Relaxed structures: Fm-3m SrF2(110) on I-43m Li3NbO4(110)

2 cells of SrF2(110) on 1 of Li3NbO4(110), with [1-12] along [1-1-1]; the film is strained by +2.4% and +2.4% in the plane and −2.1% along its normal. The learned potential PET-MAD placed the film on the substrate, for up to three pairs of terminations. DFT then relaxed up to 6 Å on each side of the interface, with the rest of the substrate held and the rest of the film rigid, and the same atoms of each slab alone.

The interface (36 F, 36 Li, 12 Nb, 48 O and 18 Sr atoms), relaxed in r2SCAN+rVV10:
150
Lattice="7.2394 0 0 -2.4131 6.8254 0 0 0 50.4" pbc="T T F"
O 5.405 5.027 7.511
O 2.942 6.767 7.513
Li 4.503 3.428 7.723
Li 1.738 5.383 7.729
Nb 4.22 5.96 8.529
O 3.055 4.314 8.747
O 0.556 0.782 9.042
Li 4.36 0.784 8.99
O 5.417 2.509 9.019
Li -0.711 4.368 8.988
O 0.564 5.94 9.021
Li 1.964 2.77 9.182
O 2.963 1.64 10.325
O 0.563 3.337 10.323
O 5.59 0.005 10.355
Nb 6.552 1.913 10.366
Li 4.121 3.368 10.37
Li 1.801 5.006 10.372
O -1.857 5.27 10.354
Nb -0.377 6.813 10.365
O 0.553 0.779 11.722
O 5.502 2.503 11.807
Li 1.899 2.685 11.814
O 3.07 4.341 11.795
O 0.528 6.02 11.808
Li 4.177 0.93 11.995
Li -0.517 4.251 11.997
Nb 4.149 5.869 12.014
Li 4.315 3.306 13.222
Li 1.679 5.17 13.222
O 5.393 5.163 13.235
O 3.07 6.805 13.235
O 2.979 1.75 13.385
Li 6.505 1.757 13.398
O 0.657 3.392 13.385
Li -0.512 6.719 13.398
Nb 1.733 2.45 14.599
Li 4.315 0.83 14.652
Li -0.655 4.345 14.652
O 0.657 0.929 14.808
O 5.36 2.591 14.843
O 0.657 5.917 14.843
Li 4.315 6.102 14.836
O 2.963 4.191 14.918
Li 6.584 1.549 16.266
O 2.963 1.856 16.266
O 0.762 3.413 16.266
Nb 4.455 3.413 16.266
O 5.36 5.055 16.266
Nb 1.733 5.338 16.266
Li -0.734 6.724 16.266
O 2.979 6.738 16.266
O 2.963 4.191 17.613
O 0.657 0.929 17.723
O 5.36 2.591 17.688
O 0.657 5.917 17.688
Li 4.315 6.102 17.695
Li 4.315 0.83 17.88
Nb 1.733 2.45 17.933
Li -0.655 4.345 17.88
O 2.979 1.75 19.146
Li 6.505 1.757 19.133
O 0.657 3.392 19.146
Li -0.512 6.719 19.133
Li 4.315 3.306 19.309
Li 1.679 5.17 19.309
O 5.393 5.163 19.296
O 3.07 6.805 19.296
Nb 4.154 5.876 20.502
Li 4.167 0.928 20.562
Li -0.514 4.238 20.561
Li 1.907 2.699 20.704
O 3.075 4.35 20.712
O 0.546 0.773 20.817
O 5.501 2.482 20.768
O 0.505 6.014 20.769
Nb 2.023 0.019 22.221
O 2.988 1.644 22.186
Nb -0.659 1.916 22.223
Li 4.136 3.293 22.154
O 0.553 3.366 22.185
Li 1.722 4.998 22.154
O 5.366 5.256 22.192
O 3.165 6.815 22.191
Li 1.922 2.72 23.313
O 0.58 0.823 23.47
Li 4.382 0.829 23.543
Li -0.685 4.409 23.545
O 5.481 2.522 23.6
O 2.994 4.238 23.591
O 0.545 6.007 23.599
Nb 4.05 5.732 23.833
O 5.349 5.083 25.004
O 3 6.742 24.999
Li 5.352 3.131 25.471
Li 1.163 6.094 25.46
F -0.424 2.111 26.846
F 2.091 0.329 26.858
F 4.238 3.415 26.944
F 1.78 5.156 26.946
Sr 4.484 6.367 26.946
Sr 1.932 2.764 27.092
F 5.548 0.242 28.902
Sr 5.543 2.779 28.916
F -1.651 5.331 28.905
Sr 0.741 6.175 28.917
F 3.134 1.886 29.021
F 0.701 3.604 29.02
F 1.903 0.203 30.944
F -0.476 1.885 30.944
F 4.332 3.645 30.936
F 1.96 5.323 30.936
Sr 4.344 6.178 30.937
Sr 1.927 2.76 30.982
F 5.529 0.217 32.94
F 3.155 1.897 32.941
Sr 5.548 2.763 32.941
F 0.703 3.63 32.94
F -1.671 5.309 32.941
Sr 0.722 6.176 32.941
F 1.91 0.217 34.94
F -0.464 1.897 34.94
Sr 1.929 2.763 34.94
F 4.323 3.63 34.94
F 1.949 5.309 34.94
Sr 4.342 6.176 34.94
F 5.529 0.217 36.939
F 3.155 1.897 36.939
Sr 5.548 2.763 36.94
F 0.703 3.63 36.939
F -1.671 5.309 36.939
Sr 0.722 6.176 36.94
Sr 1.929 2.763 38.912
Sr 4.343 6.176 38.912
F 1.917 0.212 38.952
F -0.465 1.898 38.951
F 4.33 3.625 38.952
F 1.948 5.311 38.951
F 5.528 0.217 40.912
F 3.159 1.894 40.911
F 0.701 3.63 40.912
F -1.667 5.307 40.911
Sr 5.548 2.761 41.012
Sr 0.722 6.173 41.012
Sr 1.93 2.759 42.77
Sr 4.343 6.172 42.77
F 1.829 0.274 42.902
F -0.376 1.835 42.902
F 4.242 3.687 42.902
F 2.038 5.248 42.902

The strained slab of Fm-3m SrF2(110) alone (36 F and 18 Sr atoms), relaxed in r2SCAN+rVV10:
54
Lattice="7.2394 0 0 -2.4131 6.8254 0 0 0 30.24" pbc="T T F"
F 1.821 0.276 7.158
F -0.383 1.837 7.159
F 4.234 3.688 7.158
F 2.03 5.249 7.159
Sr 1.923 2.761 7.29
Sr 4.336 6.174 7.29
Sr 5.542 2.763 9.048
Sr 0.715 6.176 9.048
F 5.521 0.219 9.148
F 3.153 1.896 9.149
F 0.695 3.631 9.148
F -1.673 5.308 9.149
F 1.909 0.215 11.11
F -0.474 1.901 11.11
Sr 1.921 2.764 11.147
F 4.322 3.627 11.11
F 1.939 5.314 11.11
Sr 4.335 6.176 11.147
F 5.522 0.219 13.12
F 3.148 1.899 13.121
Sr 5.541 2.765 13.121
F 0.696 3.632 13.12
F -1.678 5.311 13.121
Sr 0.715 6.177 13.121
F 1.902 0.219 15.119
F -0.472 1.899 15.12
Sr 1.921 2.765 15.12
F 4.316 3.632 15.119
F 1.941 5.311 15.12
Sr 4.335 6.177 15.12
F 5.522 0.219 17.119
F 3.148 1.899 17.119
Sr 5.541 2.765 17.119
F 0.696 3.632 17.119
F -1.678 5.311 17.119
Sr 0.715 6.177 17.119
F 1.91 0.214 19.131
F -0.472 1.9 19.131
Sr 1.922 2.765 19.092
F 4.323 3.626 19.131
F 1.941 5.313 19.131
Sr 4.335 6.177 19.092
F 5.52 0.219 21.092
F 3.152 1.896 21.091
F 0.694 3.632 21.092
F -1.674 5.309 21.091
Sr 5.541 2.763 21.192
Sr 0.714 6.175 21.192
Sr 1.922 2.761 22.95
Sr 4.336 6.174 22.95
F 1.821 0.276 23.082
F -0.383 1.837 23.082
F 4.234 3.688 23.082
F 2.03 5.25 23.082

The interface (36 F, 36 Li, 12 Nb, 48 O and 18 Sr atoms), relaxed in r2SCAN+rVV10:
150
Lattice="7.2394 0 0 -2.4131 6.8254 0 0 0 50.4" pbc="T T F"
O 3.216 6.815 7.51
O 5.431 4.888 7.557
Li 6.671 1.458 7.657
Li 4.472 3.32 7.771
Nb 4.211 5.742 8.604
Li 4.392 0.556 8.905
O 5.565 2.392 8.907
O 3.159 4.171 8.894
Li -0.544 4.406 8.931
O 0.609 0.812 9.01
O 0.627 5.96 9.064
Li 1.978 2.725 9.232
Li 1.823 4.974 10.334
O 2.998 1.633 10.379
Nb -0.649 1.885 10.418
O 0.575 3.329 10.355
Li 4.117 3.282 10.44
O -1.812 5.27 10.376
Nb -0.34 6.806 10.354
O 3.213 6.784 10.361
O 0.531 0.796 11.736
O 5.476 2.506 11.786
Li 1.913 2.681 11.842
O 3.077 4.331 11.834
O 0.527 6.028 11.84
Li 4.148 0.908 12.01
Li -0.5 4.287 11.995
Nb 4.143 5.862 12.034
Li 4.315 3.306 13.24
Li 1.679 5.17 13.24
O 5.393 5.163 13.253
O 3.07 6.805 13.253
O 2.979 1.75 13.404
Li 6.505 1.757 13.416
O 0.657 3.392 13.404
Li -0.512 6.719 13.416
Nb 1.733 2.45 14.617
Li 4.315 0.83 14.67
Li -0.655 4.345 14.67
O 0.657 0.929 14.826
O 5.36 2.591 14.861
O 2.963 4.191 14.936
O 0.657 5.917 14.861
Li 4.315 6.102 14.854
Li 6.584 1.549 16.284
O 2.963 1.856 16.284
O 0.762 3.413 16.284
Nb 4.455 3.413 16.284
O 5.36 5.055 16.284
Nb 1.733 5.338 16.284
Li -0.734 6.724 16.284
O 2.979 6.738 16.284
O 2.963 4.191 17.632
O 0.657 0.929 17.741
O 5.36 2.591 17.706
O 0.657 5.917 17.706
Li 4.315 6.102 17.713
Li 4.315 0.83 17.898
Li -0.655 4.345 17.898
Nb 1.733 2.45 17.951
O 2.979 1.75 19.164
Li 6.505 1.757 19.151
O 0.657 3.392 19.164
Li -0.512 6.719 19.151
Li 4.315 3.306 19.327
Li 1.679 5.17 19.327
O 5.393 5.163 19.315
O 3.07 6.805 19.315
Nb 4.147 5.864 20.527
Li 4.152 0.916 20.56
Li -0.507 4.265 20.579
Li 1.909 2.686 20.74
O 3.078 4.335 20.735
O 0.52 6.031 20.741
O 0.53 0.791 20.837
O 5.483 2.493 20.795
O 2.991 1.638 22.218
Nb -0.654 1.888 22.192
O 0.577 3.327 22.223
Li 4.127 3.281 22.151
Li 1.789 4.985 22.215
O -1.828 5.259 22.186
Nb -0.358 6.815 22.221
O 3.198 6.78 22.206
Li 1.965 2.727 23.405
O 0.582 0.793 23.547
O 0.603 5.959 23.513
Li 4.368 0.642 23.57
Li -0.583 4.383 23.551
O 5.542 2.417 23.664
O 3.151 4.199 23.655
Nb 4.172 5.752 23.917
Li 4.42 3.342 24.978
O 5.456 4.953 24.965
O 3.129 6.812 25.002
Li -0.481 1.424 25.1
F -0.465 1.884 26.819
F 4.235 3.035 26.753
Sr 4.271 0.576 27.059
Sr -0.575 4.348 27.066
F 1.735 4.976 27.057
F -0.455 6.775 27.061
Sr 0.657 0.822 28.897
Sr 3.052 4.11 28.88
F 5.39 5.029 28.949
F 3.139 6.726 28.944
F 3.077 1.63 28.985
F 0.637 3.309 29
F 6.656 1.629 30.945
F 4.287 3.302 30.94
F 1.849 5.038 30.91
F -0.549 6.721 30.914
Sr 4.279 0.754 30.954
Sr -0.57 4.179 30.957
Sr 0.647 0.76 32.931
F 3.041 1.627 32.93
F 0.667 3.306 32.93
Sr 3.06 4.172 32.931
F 5.454 5.039 32.93
F 3.08 6.719 32.93
Sr 4.266 0.76 34.93
F 6.66 1.627 34.929
F 4.286 3.306 34.93
Sr -0.56 4.172 34.93
F 1.834 5.039 34.929
F -0.54 6.719 34.93
Sr 0.647 0.76 36.929
F 3.041 1.627 36.928
F 0.667 3.306 36.929
Sr 3.06 4.172 36.929
F 5.454 5.039 36.928
F 3.08 6.719 36.929
Sr 4.267 0.76 38.901
F -0.572 1.621 38.941
F 4.286 3.308 38.94
Sr -0.559 4.172 38.901
F 1.841 5.034 38.941
F -0.541 6.721 38.94
F 3.039 1.627 40.901
F 0.671 3.304 40.9
F 5.452 5.04 40.901
F 3.084 6.716 40.9
Sr 0.646 0.757 41.001
Sr 3.059 4.17 41.001
Sr 4.267 0.756 42.76
Sr -0.559 4.169 42.76
F 6.579 1.683 42.891
F 4.375 3.245 42.891
F 1.753 5.096 42.891
F -0.451 6.657 42.891
